Relaxed structures from a DFT study of a C dangling bond (backed by three Si) near the interface of SiO2 on the polar faces of 4H-SiC

They can include metastable forms and reference structures, such as a clean host or a free molecule. Learned potentials proposed many of the starting structures, and made any amorphous part.

A reaction's end (C91H9O63Si120, charge +1), relaxed in r2SCAN:
283
Lattice="11.0972 0 0 -0.4268 11.089 0 -0.8096 0.6209 25.9901" pbc="T T T"
H 2.592 6.899 0.016
C 4.066 4.625 0.516
C 3.156 7.725 0.515
C 4.935 1.631 0.646
C 7.955 1.042 0.72
C 6.163 6.857 0.677
C 8.272 9.03 0.69
C 2.312 10.587 0.733
C 10.847 0.113 0.754
C 1.879 2.389 0.764
C 10.006 3.051 0.782
C 7.034 3.89 0.767
C 0.968 5.293 0.751
C 9.19 6.066 0.809
C 0.172 8.286 0.784
C 5.289 9.804 0.77
Si 3.626 2.867 1.249
Si 6.598 2.175 1.347
Si 5.753 5.126 1.296
Si 2.738 5.662 1.3
Si 7.862 7.324 1.345
Si 4.907 8.067 1.315
Si 1.856 8.868 1.32
Si 7.029 10.32 1.263
Si 1.447 0.67 1.38
Si 0.586 3.559 1.4
Si 8.736 4.318 1.388
Si -0.232 6.59 1.448
Si 9.972 9.504 1.372
Si 4.03 11.043 1.359
Si 9.624 1.361 1.489
C 6.592 2.149 3.23
C 3.616 2.892 3.167
C 5.729 5.108 3.19
C 2.752 5.836 3.157
C 7.871 7.316 3.224
C 4.863 8.06 3.19
C 1.902 8.804 3.205
C 9.995 9.519 3.25
C 7.027 10.309 3.18
C 4.03 11.032 3.232
C 1.463 0.666 3.256
C 9.595 1.384 3.322
C 0.612 3.604 3.269
C 8.733 4.355 3.258
C -0.225 6.571 3.291
Si 5.311 3.381 3.848
Si 4.463 6.336 3.838
Si 6.588 8.569 3.829
Si 6.168 0.427 3.861
Si 3.18 1.169 3.864
Si 0.2 1.887 3.927
Si 8.295 2.63 3.892
Si 2.33 4.097 3.851
Si 10.438 4.841 3.901
Si 7.44 5.592 3.858
Si 1.482 7.082 3.859
Si 9.574 7.806 3.892
Si 3.601 9.305 3.858
Si 0.611 10.026 3.879
Si 8.72 10.748 3.897
C 6.165 0.415 5.749
C 5.309 3.379 5.743
C 2.338 4.121 5.742
C 7.438 5.594 5.743
C 4.452 6.341 5.728
C 1.49 7.074 5.744
C 6.582 8.562 5.726
C 3.603 9.299 5.749
C 3.179 1.169 5.759
C 0.195 1.893 5.795
C 8.293 2.63 5.768
C 10.438 4.848 5.772
C 9.579 7.806 5.768
C 0.618 10.026 5.768
C 8.719 10.752 5.774
Si 1.476 0.665 6.41
Si 9.572 1.392 6.394
Si 6.583 2.135 6.384
Si 3.612 2.887 6.397
Si 0.631 3.624 6.393
Si 8.723 4.359 6.381
Si 5.728 5.108 6.37
Si 2.759 5.844 6.391
Si -0.223 6.578 6.379
Si 7.859 7.326 6.367
Si 4.88 8.066 6.376
Si 1.904 8.798 6.395
Si 10.005 9.53 6.404
Si 7.01 10.276 6.398
Si 4.034 11.023 6.394
C 5.722 5.112 8.246
C -0.217 6.583 8.249
C 7.857 7.333 8.238
C 1.474 0.67 8.293
C 9.572 1.391 8.261
C 6.577 2.127 8.262
C 3.609 2.885 8.289
C 0.639 3.628 8.264
C 8.726 4.358 8.252
C 2.754 5.842 8.281
C 4.882 8.064 8.265
C 1.903 8.797 8.279
C 10.007 9.536 8.283
C 7.009 10.279 8.285
C 4.03 11.02 8.286
Si 6.988 3.858 8.848
Si 9.157 6.115 8.836
Si 7.869 0.917 8.924
Si 4.879 1.651 8.948
Si 1.905 2.401 8.934
Si 10.033 3.106 8.862
Si 4.029 4.609 8.927
Si 1.047 5.347 8.921
Si 6.159 6.832 8.898
Si 3.184 7.567 8.925
Si 0.193 8.302 8.91
Si 8.292 9.047 8.911
Si 5.304 9.784 8.929
Si 2.327 10.523 8.924
Si -0.669 11.267 8.917
C 10.045 3.097 10.719
C 6.979 3.85 10.695
C 9.156 6.121 10.682
C 7.872 0.923 10.831
C 1.902 2.411 10.836
C 4.032 4.611 10.83
C 1.046 5.345 10.827
C 6.161 6.831 10.792
C 3.187 7.569 10.827
C 0.188 8.297 10.797
C 8.29 9.047 10.803
C 5.304 9.785 10.83
C 2.322 10.525 10.808
C -0.673 11.276 10.806
C 4.875 1.651 10.872
Si 8.726 4.356 11.117
Si 1.467 0.676 11.421
Si 5.766 5.094 11.403
Si -0.263 6.563 11.412
Si 7.876 7.301 11.403
Si 1.891 8.801 11.431
Si 10.008 9.544 11.41
Si 9.581 1.427 11.466
Si 6.6 2.165 11.463
Si 3.595 2.903 11.511
Si 0.598 3.623 11.47
Si 2.759 5.845 11.468
Si 4.896 8.061 11.476
Si 7.015 10.28 11.452
Si 4.016 10.999 11.489
C 8.732 4.341 12.84
C 1.471 0.679 13.276
C 5.809 5.082 13.283
C -0.292 6.536 13.312
C 7.894 7.273 13.298
C 1.871 8.798 13.303
C 10.01 9.561 13.278
C 7.015 10.281 13.339
C 9.578 1.455 13.441
C 6.613 2.178 13.394
C 0.559 3.628 13.421
C 2.776 5.86 13.372
C 4.913 8.056 13.417
C 4.013 10.981 13.407
C 3.577 2.923 13.47
Si 7.63 5.44 13.816
Si 8.349 2.881 13.898
Si 10.189 4.795 13.869
Si 4.547 6.3 13.938
Si 1.414 7.075 13.912
Si 9.59 7.818 13.866
Si 0.612 10.047 13.901
Si 8.723 10.781 13.944
Si 6.162 0.429 13.975
Si 3.159 1.149 13.972
Si 0.219 1.876 14.006
Si 5.341 3.413 13.976
Si 6.655 8.529 13.98
Si 3.55 9.218 14.044
Si 2.24 4.196 14.057
C 8.712 4.409 15.165
H 1.252 7.15 15.358
O 9.531 7.953 15.497
O 0.668 10.217 15.547
O 6.044 0.433 15.59
O 2.956 1.033 15.603
O 5.502 3.623 15.608
O 4.781 6.163 15.568
O 6.982 8.57 15.613
O 8.728 10.528 15.577
O 0.424 1.664 15.667
O 1.986 4.479 15.674
O 3.317 8.943 15.66
Si 8.48 9.017 16.147
Si 1.53 0.552 16.232
H 8.692 4.45 16.251
Si 5.176 4.912 16.535
H 10.392 1.741 17.112
Si 2.39 5.131 17.112
O 2.431 6.748 17.11
Si 3.072 8.243 17.119
Si 6.213 0.748 17.151
O 7.437 1.788 17.313
O 3.871 4.566 17.426
O 6.268 5.279 17.665
O 8.748 8.972 17.715
O 1.655 0.428 17.833
O 4.877 1.452 17.759
O 4.538 8.171 17.784
O 6.076 10.406 17.87
O 10.002 1.524 17.971
O 2.088 9.109 18.074
O 1.492 4.579 18.343
Si 8.591 2.157 18.383
O 8.717 3.779 18.518
Si 5.572 9.063 18.631
O 8.944 6.488 18.698
Si 8.383 7.992 18.942
Si 1.472 10.332 18.938
O 6.771 8.065 19.053
Si 4.549 2.215 19.154
O 2.983 2.592 19.291
Si 5.873 5.041 19.26
O 5.478 3.485 19.428
Si 8.691 5.083 19.479
O 0.046 10.034 19.63
Si 1.873 3.693 19.658
H 4.823 5.937 19.735
O 8.131 1.465 19.778
O 4.836 9.548 19.973
O 7.22 5.235 20.141
O 0.516 2.995 20.209
O 2.489 10.666 20.18
O 4.959 1.163 20.306
O 9.04 8.591 20.282
O 9.791 4.881 20.643
Si 4.048 10.76 20.662
Si 10.076 9.714 20.794
O 2.43 4.635 20.893
Si 8.648 1.179 21.273
Si -0.537 3.61 21.29
O 9.234 10.999 21.307
O 9.5 2.487 21.735
O 1.082 6.712 21.745
O -0.219 9.059 22.05
O 7.336 0.943 22.221
Si 1.638 5.242 22.17
O 4.519 10.647 22.216
O 0.382 4.239 22.499
Si 0.236 7.682 22.719
Si 5.608 11.513 23.057
O 10.037 6.84 23.238
O 2.499 5.488 23.531
O 5.175 1.531 23.84
O 1.246 8.032 23.966
O 8.874 4.485 24.107
O 4.026 8.316 24.218
O 2.455 10.299 24.248
O 9.773 2.049 24.318
O 4.197 3.734 24.25
O 5.033 6.045 24.291
O 6.728 8.239 24.273
O 8.717 10.388 24.324
O 6.157 10.645 24.301
O 0 11.256 24.317
O 2.568 1.721 24.39
Si 9.637 5.897 24.477
Si 3.671 5.186 24.599
Si 2.537 8.75 24.605
Si 4.074 2.233 24.751
Si 5.352 7.546 24.797
Si 7.329 9.682 24.824
Si 1.488 11.42 24.883
Si 9.631 11.641 24.877
Si 8.801 3.136 25.038
O 7.443 2.154 25.313
O -0.039 5.704 25.307
O 8.588 6.775 25.358
H 0.986 3.03 25.66
H 6.254 4.496 25.662
H -0.675 8.861 25.679
H 4.469 10.458 25.668

A reaction's end (C91H9O63Si120, charge +1), relaxed in r2SCAN:
283
Lattice="11.0972 0 0 -0.4268 11.089 0 -0.8096 0.6209 25.9901" pbc="T T T"
C 4.065 4.646 0.492
C 4.931 1.639 0.635
C 3.161 7.63 0.614
C 7.959 1.039 0.722
C 1.907 2.437 0.723
C 0.972 5.307 0.711
C 6.144 6.857 0.683
C 8.226 9.005 0.674
C 2.326 10.568 0.739
C 10.854 0.137 0.792
C 10.013 3.059 0.779
C 7.032 3.889 0.766
C 9.178 6.061 0.799
C 0.175 8.281 0.772
C 5.299 9.815 0.765
Si 3.65 2.925 1.227
Si 2.754 5.857 1.164
Si 6.592 2.178 1.341
Si 5.735 5.128 1.287
Si 7.827 7.29 1.345
Si 4.87 8.084 1.322
Si 1.893 8.82 1.334
Si 7.016 10.325 1.266
Si 1.585 0.751 1.362
Si 0.603 3.597 1.38
Si 8.73 4.319 1.389
Si -0.229 6.568 1.428
Si 9.891 9.346 1.356
Si 4.048 11.048 1.356
Si 9.596 1.411 1.512
H -0.307 10.785 1.743
C 2.75 5.843 3.115
C 1.476 0.676 3.231
C 6.595 2.149 3.226
C 3.622 2.901 3.152
C 5.727 5.11 3.186
C 7.871 7.312 3.223
C 4.875 8.07 3.203
C 1.903 8.803 3.215
C 9.99 9.506 3.226
C 7.03 10.308 3.178
C 4.036 11.035 3.23
C 9.602 1.385 3.33
C 0.621 3.61 3.251
C 8.734 4.353 3.257
C -0.223 6.567 3.276
Si 5.312 3.387 3.842
Si 2.343 4.128 3.82
Si 4.448 6.339 3.821
Si 1.497 7.067 3.847
Si 6.586 8.566 3.833
Si 6.17 0.429 3.86
Si 3.198 1.183 3.859
Si 0.213 1.902 3.918
Si 8.292 2.634 3.897
Si 10.443 4.84 3.892
Si 7.434 5.588 3.856
Si 9.576 7.786 3.891
Si 3.609 9.305 3.86
Si 0.628 10.017 3.873
Si 8.715 10.745 3.893
C 6.17 0.415 5.747
C 5.313 3.379 5.738
C 2.343 4.124 5.726
C 7.441 5.593 5.741
C 4.453 6.342 5.721
C 1.492 7.072 5.738
C 6.588 8.563 5.727
C 3.606 9.303 5.75
C 3.184 1.172 5.752
C 0.202 1.896 5.784
C 8.296 2.63 5.768
C 10.442 4.847 5.764
C 9.583 7.805 5.763
C 0.618 10.03 5.757
C 8.724 10.751 5.766
Si 1.481 0.669 6.403
Si 9.579 1.393 6.387
Si 6.584 2.136 6.382
Si 3.613 2.893 6.389
Si 0.641 3.628 6.383
Si 8.727 4.36 6.377
Si 5.728 5.11 6.364
Si 2.762 5.843 6.383
Si -0.216 6.576 6.375
Si 7.861 7.325 6.366
Si 4.883 8.065 6.372
Si 1.907 8.796 6.388
Si 10.008 9.53 6.399
Si 7.013 10.275 6.396
Si 4.037 11.024 6.392
C 8.73 4.358 8.248
C 5.725 5.112 8.242
C -0.214 6.582 8.245
C 7.861 7.333 8.236
C 1.479 0.67 8.287
C 9.577 1.391 8.254
C 6.58 2.127 8.259
C 3.613 2.886 8.282
C 0.643 3.628 8.256
C 2.758 5.843 8.276
C 4.885 8.065 8.262
C 1.905 8.799 8.273
C 10.011 9.536 8.277
C 7.014 10.28 8.283
C 4.034 11.021 8.283
Si 6.991 3.859 8.844
Si 9.161 6.115 8.833
Si 7.873 0.918 8.921
Si 4.882 1.653 8.944
Si 1.909 2.402 8.929
Si 10.038 3.107 8.856
Si 4.032 4.61 8.923
Si 1.052 5.347 8.916
Si 6.163 6.832 8.894
Si 3.187 7.567 8.92
Si 0.197 8.302 8.906
Si 8.296 9.046 8.908
Si 5.308 9.784 8.926
Si 2.331 10.523 8.919
Si -0.665 11.267 8.912
C 10.049 3.096 10.714
C 6.983 3.85 10.692
C 9.16 6.121 10.679
C 7.877 0.924 10.827
C 1.906 2.41 10.831
C 4.036 4.611 10.826
C 1.05 5.344 10.822
C 6.164 6.831 10.789
C 3.191 7.569 10.823
C 0.192 8.297 10.793
C 8.295 9.046 10.8
C 5.308 9.785 10.827
C 2.326 10.525 10.804
C -0.669 11.275 10.801
C 4.879 1.652 10.869
Si 8.73 4.356 11.113
Si 1.471 0.676 11.418
Si 5.77 5.094 11.4
Si -0.259 6.563 11.408
Si 7.88 7.301 11.4
Si 1.895 8.801 11.428
Si 10.012 9.544 11.406
Si 7.019 10.281 11.45
Si 9.585 1.427 11.462
Si 6.604 2.165 11.46
Si 3.599 2.902 11.508
Si 0.602 3.623 11.465
Si 2.762 5.845 11.464
Si 4.9 8.062 11.473
Si 4.021 10.999 11.487
C 8.737 4.34 12.836
C 1.475 0.678 13.273
C 5.813 5.082 13.279
C -0.287 6.536 13.308
C 7.899 7.273 13.295
C 1.876 8.798 13.301
C 10.015 9.56 13.275
C 7.019 10.281 13.337
C 9.583 1.454 13.437
C 6.618 2.177 13.391
C 0.563 3.627 13.416
C 2.78 5.86 13.368
C 4.917 8.056 13.414
C 4.018 10.981 13.408
C 3.581 2.922 13.468
Si 7.634 5.439 13.812
Si 8.354 2.88 13.895
Si 10.193 4.794 13.865
Si 4.551 6.299 13.936
Si 1.419 7.074 13.909
Si 9.594 7.817 13.862
Si 0.616 10.047 13.897
Si 8.727 10.78 13.942
Si 6.167 0.429 13.976
Si 3.162 1.148 13.972
Si 0.224 1.875 14.002
Si 5.346 3.413 13.974
Si 6.66 8.529 13.977
Si 3.554 9.217 14.043
Si 2.244 4.196 14.053
C 8.717 4.409 15.162
H 1.258 7.149 15.355
O 9.536 7.952 15.493
O 0.67 10.216 15.544
O 6.058 0.436 15.592
O 2.958 1.03 15.603
O 5.507 3.623 15.606
O 4.785 6.162 15.566
O 6.986 8.569 15.61
O 8.732 10.526 15.575
O 0.428 1.663 15.663
O 1.989 4.48 15.67
O 3.322 8.94 15.66
Si 8.484 9.015 16.145
Si 1.531 0.549 16.232
H 8.697 4.45 16.248
Si 5.179 4.912 16.534
H 10.399 1.751 17.096
Si 2.392 5.129 17.109
O 2.435 6.746 17.109
Si 3.073 8.242 17.12
Si 6.215 0.751 17.155
O 7.44 1.789 17.33
O 3.873 4.564 17.422
O 6.27 5.281 17.663
O 8.752 8.968 17.714
O 4.876 1.459 17.751
O 4.536 8.176 17.792
O 1.223 11.51 17.833
O 6.072 10.409 17.879
O 10.013 1.533 17.957
O 2.085 9.106 18.073
O 1.491 4.573 18.336
Si 8.607 2.167 18.383
O 8.729 3.788 18.511
Si 5.572 9.064 18.64
O 8.955 6.49 18.714
Si 8.385 7.993 18.946
Si 1.474 10.328 18.941
O 6.774 8.064 19.051
Si 4.551 2.217 19.15
O 2.986 2.594 19.296
Si 5.877 5.042 19.259
O 5.48 3.487 19.426
Si 8.698 5.082 19.487
O 0.057 10.024 19.649
Si 1.875 3.697 19.658
H 4.828 5.94 19.733
O 8.171 1.486 19.791
O 4.846 9.546 19.991
O 7.224 5.232 20.14
O 0.521 2.995 20.215
O 2.497 10.67 20.175
O 4.971 1.16 20.295
O 9.034 8.601 20.285
O 9.786 4.862 20.659
Si 4.052 10.763 20.665
Si 10.083 9.704 20.811
O 2.428 4.654 20.881
Si 8.675 1.182 21.284
Si -0.521 3.606 21.308
O 9.252 10.997 21.327
O 1.049 6.712 21.748
O 9.533 2.474 21.784
O -0.241 9.041 22.079
O 7.354 0.942 22.219
Si 1.647 5.259 22.168
O 4.51 10.672 22.225
O 0.406 4.235 22.509
Si 0.186 7.648 22.743
Si 5.618 11.529 23.049
O 9.96 6.801 23.197
O 2.526 5.535 23.506
O 5.228 1.57 23.841
O 1.123 7.932 24.046
O 8.861 4.434 24.085
O 4.085 3.7 24.208
O 5.092 5.969 24.302
O 3.928 8.151 24.256
O 6.672 8.228 24.258
O 2.424 10.11 24.329
O 6.163 10.651 24.289
O 0.022 11.177 24.337
O 2.617 1.583 24.353
O 9.801 1.988 24.409
O 8.716 10.342 24.363
Si 9.597 5.867 24.454
Si 3.675 5.181 24.589
Si 4.073 2.208 24.737
Si 2.439 8.549 24.75
Si 5.316 7.493 24.802
Si 7.292 9.65 24.809
Si 1.531 11.307 24.884
Si 9.668 11.561 24.877
Si 8.805 3.116 25.047
O 7.45 2.139 25.317
O -0.09 5.661 25.277
O 8.541 6.739 25.342
H 1.022 3.064 25.618
H 6.255 4.5 25.662
H -0.646 8.823 25.669
H 4.459 10.449 25.663

A reaction's end (C91H9O63Si120, charge +1), relaxed in r2SCAN:
283
Lattice="11.0972 0 0 -0.4268 11.089 0 -0.8096 0.6209 25.9901" pbc="T T T"
H 1.711 5.753 0.361
C 4.096 4.629 0.515
C 0.724 5.236 0.54
C 4.927 1.632 0.638
C 3.185 7.647 0.638
C 10.843 0.118 0.746
C 7.944 1.03 0.738
C 1.893 2.382 0.735
C 6.146 6.87 0.687
C 8.267 9.03 0.689
C 2.311 10.552 0.741
C 9.984 3.038 0.763
C 7.034 3.872 0.767
C 9.113 6.064 0.789
C 0.176 8.291 0.777
C 5.302 9.83 0.77
Si 3.629 2.884 1.24
Si 5.789 5.128 1.302
Si 3.083 5.939 1.303
Si 7.831 7.336 1.349
Si 4.908 8.118 1.338
Si 1.881 8.826 1.349
Si 7.031 10.325 1.271
Si 1.454 0.656 1.365
Si 6.587 2.163 1.352
Si 0.583 3.533 1.358
Si 8.727 4.307 1.387
Si 10.79 6.605 1.383
Si 9.974 9.509 1.364
Si 4.024 11.044 1.355
Si 9.618 1.357 1.486
C 2.764 5.843 3.129
C 1.469 0.67 3.244
C 6.592 2.151 3.233
C 3.625 2.896 3.156
C 0.622 3.614 3.23
C 5.74 5.113 3.195
C -0.222 6.564 3.24
C 7.874 7.322 3.227
C 4.885 8.078 3.215
C 1.903 8.808 3.224
C 9.999 9.523 3.244
C 7.033 10.314 3.187
C 4.033 11.035 3.232
C 9.601 1.389 3.32
C 8.736 4.355 3.253
Si 5.315 3.384 3.849
Si 2.343 4.107 3.818
Si 1.485 7.084 3.839
Si 6.6 8.579 3.846
Si 6.17 0.429 3.863
Si 3.184 1.174 3.857
Si 0.209 1.894 3.912
Si 8.298 2.63 3.891
Si 10.444 4.842 3.878
Si 7.45 5.597 3.861
Si 4.486 6.353 3.851
Si 9.582 7.807 3.877
Si 3.607 9.312 3.868
Si 0.614 10.032 3.878
Si 8.726 10.753 3.897
C 5.315 3.383 5.742
C 2.345 4.126 5.721
C 7.446 5.597 5.744
C 4.459 6.345 5.733
C 1.493 7.072 5.729
C 6.594 8.567 5.737
C 6.171 0.418 5.751
C 3.186 1.174 5.754
C 0.203 1.901 5.783
C 8.299 2.632 5.766
C 10.447 4.851 5.754
C 9.59 7.806 5.757
C 3.609 9.304 5.756
C 0.623 10.032 5.766
C 8.726 10.756 5.773
Si 1.483 0.671 6.405
Si 9.581 1.397 6.389
Si 6.588 2.138 6.383
Si 3.615 2.893 6.39
Si 0.64 3.63 6.381
Si 8.732 4.361 6.375
Si 5.737 5.109 6.371
Si 2.761 5.845 6.383
Si -0.215 6.578 6.371
Si 7.87 7.329 6.368
Si 4.889 8.074 6.382
Si 1.908 8.8 6.39
Si 10.013 9.533 6.4
Si 7.018 10.281 6.402
Si 4.039 11.028 6.396
C 8.735 4.361 8.247
C 5.73 5.115 8.246
C -0.209 6.584 8.243
C 7.867 7.336 8.239
C 1.481 0.673 8.29
C 9.581 1.395 8.257
C 6.584 2.13 8.261
C 3.615 2.889 8.283
C 0.647 3.632 8.255
C 2.761 5.845 8.275
C 4.889 8.068 8.268
C 1.909 8.798 8.275
C 10.014 9.537 8.28
C 7.017 10.284 8.288
C 4.037 11.024 8.287
Si 6.997 3.861 8.846
Si 9.166 6.117 8.835
Si 7.878 0.921 8.924
Si 4.885 1.656 8.947
Si 1.912 2.404 8.931
Si 10.043 3.109 8.858
Si 4.036 4.612 8.925
Si 1.055 5.349 8.917
Si 6.168 6.835 8.898
Si 3.191 7.569 8.923
Si 0.2 8.304 8.908
Si 8.3 9.05 8.912
Si 5.312 9.789 8.931
Si 2.333 10.526 8.921
Si -0.662 11.269 8.915
C 10.054 3.099 10.716
C 6.988 3.852 10.694
C 9.165 6.123 10.681
C 7.881 0.926 10.831
C 1.91 2.413 10.834
C 4.04 4.613 10.829
C 1.054 5.346 10.824
C 6.169 6.834 10.792
C 3.195 7.571 10.826
C 0.196 8.299 10.795
C 8.298 9.049 10.804
C 5.312 9.788 10.832
C 2.329 10.527 10.807
C -0.665 11.278 10.804
C 4.882 1.654 10.872
Si 8.735 4.358 11.116
Si 1.474 0.678 11.421
Si 5.774 5.096 11.403
Si -0.255 6.565 11.411
Si 7.885 7.303 11.403
Si 1.899 8.803 11.431
Si 10.016 9.546 11.41
Si 9.59 1.429 11.465
Si 6.608 2.167 11.463
Si 3.603 2.905 11.511
Si 0.607 3.626 11.469
Si 2.767 5.847 11.467
Si 4.904 8.064 11.477
Si 7.023 10.283 11.454
Si 4.023 11.002 11.49
C 8.741 4.342 12.839
C 1.479 0.681 13.277
C 5.817 5.083 13.282
C -0.283 6.538 13.311
C 7.903 7.275 13.298
C 1.88 8.8 13.305
C 10.019 9.562 13.278
C 7.023 10.283 13.341
C 9.587 1.456 13.441
C 6.622 2.179 13.395
C 0.568 3.63 13.421
C 2.785 5.862 13.372
C 4.922 8.058 13.418
C 4.021 10.983 13.409
C 3.585 2.924 13.473
Si 7.638 5.441 13.815
Si 8.358 2.882 13.898
Si 10.198 4.797 13.868
Si 4.556 6.301 13.939
Si 1.423 7.076 13.913
Si 9.599 7.819 13.866
Si 0.62 10.049 13.901
Si 8.732 10.782 13.946
Si 6.169 0.43 13.978
Si 3.166 1.15 13.977
Si 0.228 1.877 14.008
Si 5.35 3.415 13.977
Si 6.665 8.531 13.982
Si 3.559 9.219 14.047
Si 2.249 4.198 14.059
C 8.721 4.411 15.165
H 1.262 7.15 15.36
O 9.541 7.954 15.496
O 0.674 10.216 15.548
O 6.047 0.435 15.593
O 2.961 1.03 15.609
O 5.514 3.625 15.609
O 4.794 6.165 15.569
O 6.992 8.571 15.615
O 8.738 10.528 15.579
O 0.433 1.664 15.669
O 1.997 4.481 15.677
O 3.331 8.944 15.665
Si 1.534 0.549 16.238
Si 8.491 9.017 16.15
H 8.701 4.452 16.251
Si 5.19 4.914 16.537
H 10.402 1.751 17.104
Si 2.405 5.133 17.115
O 2.448 6.749 17.11
Si 3.084 8.246 17.125
Si 6.218 0.75 17.155
O 7.444 1.79 17.311
O 3.885 4.566 17.427
O 6.281 5.284 17.666
O 8.764 8.969 17.718
O 4.884 1.454 17.768
O 4.546 8.181 17.801
O 1.223 11.508 17.841
O 6.085 10.409 17.875
O 10.012 1.527 17.961
O 2.092 9.106 18.077
Si 8.6 2.153 18.38
O 1.509 4.586 18.35
O 8.723 3.774 18.522
Si 5.587 9.068 18.645
O 8.96 6.483 18.698
Si 8.4 7.988 18.946
Si 1.483 10.327 18.95
O 6.789 8.068 19.057
Si 4.568 2.219 19.166
O 3.008 2.613 19.316
Si 5.891 5.043 19.262
O 5.507 3.485 19.429
Si 8.706 5.08 19.482
Si 1.889 3.709 19.672
H 4.836 5.933 19.739
O 0.077 10.014 19.676
O 8.146 1.446 19.769
O 4.867 9.556 19.996
O 7.237 5.242 20.144
O 0.536 2.992 20.21
O 2.513 10.672 20.175
O 4.98 1.166 20.317
O 9.063 8.574 20.289
O 9.806 4.869 20.646
Si 4.063 10.765 20.676
Si 10.092 9.693 20.828
O 2.415 4.667 20.91
Si 8.66 1.163 21.265
Si -0.523 3.594 21.289
O 9.245 10.983 21.314
O 9.513 2.47 21.722
O 1.002 6.697 21.802
O -0.247 9.039 22.116
O 7.349 0.928 22.21
Si 1.616 5.246 22.198
O 4.508 10.663 22.239
O 0.381 4.21 22.515
Si 0.121 7.63 22.782
Si 5.614 11.536 23.054
O 9.843 6.817 23.163
O 2.493 5.523 23.546
O 5.22 1.604 23.803
O 8.616 4.441 24.053
O 1.048 7.854 24.126
O 4.073 3.704 24.237
O 6.63 8.283 24.249
O 9.723 2.052 24.306
O 5.087 5.988 24.305
O 3.882 8.137 24.262
O 2.321 10.069 24.311
O 8.691 10.388 24.325
O 6.14 10.69 24.322
O -0.021 11.27 24.318
O 2.633 1.553 24.354
Si 9.37 5.864 24.367
Si 3.681 5.189 24.591
Si 4.073 2.199 24.738
Si 5.301 7.521 24.801
Si 2.391 8.525 24.753
Si 7.292 9.694 24.823
Si 1.48 11.307 24.884
Si 9.609 11.646 24.867
Si 8.726 3.117 25.023
O -0.357 5.489 25.192
O 7.4 2.123 25.331
O 8.426 6.773 25.326
H 1.008 3.006 25.629
H 6.249 4.487 25.663
H -0.65 8.895 25.672
H 4.462 10.451 25.667
